Relaxed structures: I4/mmm In(101) on Pm-3m FeRh(110)

5 cells of In(101) on 4 of FeRh(110), with [10-1] along [001]; the film is strained by +3.6% and +2.1% in the plane and −4.8% along its normal. The learned potential PET-MAD placed the film on the substrate, for up to three pairs of terminations. DFT then relaxed up to 6 Å on each side of the interface, with the rest of the substrate held and the rest of the film rigid, and the same atoms of each slab alone.

The interface (Fe24In25Rh24), relaxed in r2SCAN+rVV10:
73
Lattice="-5.9687 0 0 -2.9844 -8.4411 0 0 0 38.4" pbc="T T F"
Fe -5.969 -6.331 7.637
Fe -2.984 -6.331 7.637
Rh -4.477 -4.221 7.637
Rh -1.492 -4.221 7.637
Fe -5.969 -2.11 7.637
Fe -2.984 -2.11 7.637
Rh -4.477 0 7.637
Rh -1.492 0 7.637
Rh -7.461 -6.331 9.747
Rh -4.477 -6.331 9.747
Fe -5.969 -4.221 9.747
Fe -2.984 -4.221 9.747
Rh -4.477 -2.11 9.747
Rh -1.492 -2.11 9.747
Fe -2.984 0 9.747
Fe 0 0 9.747
Fe -5.969 -6.331 11.857
Fe -2.984 -6.331 11.857
Rh -4.477 -4.221 11.857
Rh -1.492 -4.221 11.857
Fe -5.969 -2.11 11.857
Fe -2.984 -2.11 11.857
Rh -4.477 0 11.857
Rh -1.492 0 11.857
Fe -5.969 -8.44 13.97
Fe -2.984 -8.44 13.97
Rh -7.462 -6.327 13.956
Rh -4.476 -6.331 13.964
Fe -5.971 -4.219 13.973
Fe -2.982 -4.219 13.974
Rh -4.476 -2.108 13.965
Rh -1.492 -2.112 13.958
Rh -7.459 -8.43 16.061
Fe -5.986 -6.328 16.069
Fe -2.966 -6.33 16.073
Rh -4.473 -4.217 16.053
Rh -1.493 -4.222 16.083
Fe -5.984 -2.11 16.072
Fe -2.967 -2.11 16.073
Rh -1.49 -0.007 16.059
Rh -4.479 -6.363 18.047
Rh -4.474 -2.069 18.056
Rh -1.486 -2.148 18.143
Rh -7.45 -6.294 18.151
Fe -2.984 -8.432 18.253
Fe -5.885 -4.218 18.263
Fe -3.037 -4.221 18.274
Fe -2.972 -0.005 18.254
In -7.398 -7.752 20.506
In -7.365 -4.228 20.471
In -1.425 -0.744 20.515
In -4.22 -5.848 20.592
In -4.283 -2.672 20.593
In -5.35 -7.647 22.978
In -2.298 -5.984 23.012
In -5.392 -4.292 22.997
In -2.301 -2.589 22.997
In -5.348 -0.919 22.995
In -3.437 -7.741 25.457
In -6.421 -6.053 25.457
In -3.437 -4.365 25.457
In -6.421 -2.677 25.457
In -3.437 -0.989 25.457
In -7.438 -7.749 27.973
In -4.454 -6.061 27.973
In -7.438 -4.372 27.973
In -4.454 -2.684 27.973
In -1.469 -0.996 27.973
In -5.47 -7.739 30.603
In -2.486 -6.051 30.603
In -5.47 -4.363 30.603
In -2.486 -2.675 30.603
In -5.47 -0.986 30.603

The strained slab of I4/mmm In(101) alone (In25), relaxed in r2SCAN+rVV10:
25
Lattice="-5.9687 0 0 -2.9844 -8.4411 0 0 0 24" pbc="T T F"
In -7.356 -7.628 6.891
In -4.371 -5.939 6.891
In -7.356 -4.251 6.891
In -4.371 -2.563 6.891
In -1.387 -0.875 6.891
In -5.29 -7.615 9.506
In -2.305 -5.927 9.506
In -5.29 -4.239 9.506
In -2.306 -2.551 9.506
In -5.29 -0.863 9.506
In -3.38 -7.642 11.996
In -6.364 -5.954 11.996
In -3.38 -4.265 11.996
In -6.364 -2.577 11.996
In -3.38 -0.889 11.996
In -7.381 -7.649 14.512
In -4.397 -5.961 14.512
In -7.381 -4.273 14.512
In -4.397 -2.584 14.512
In -1.413 -0.896 14.512
In -5.413 -7.639 17.142
In -2.429 -5.951 17.142
In -5.414 -4.263 17.142
In -2.429 -2.575 17.142
In -5.413 -0.887 17.142
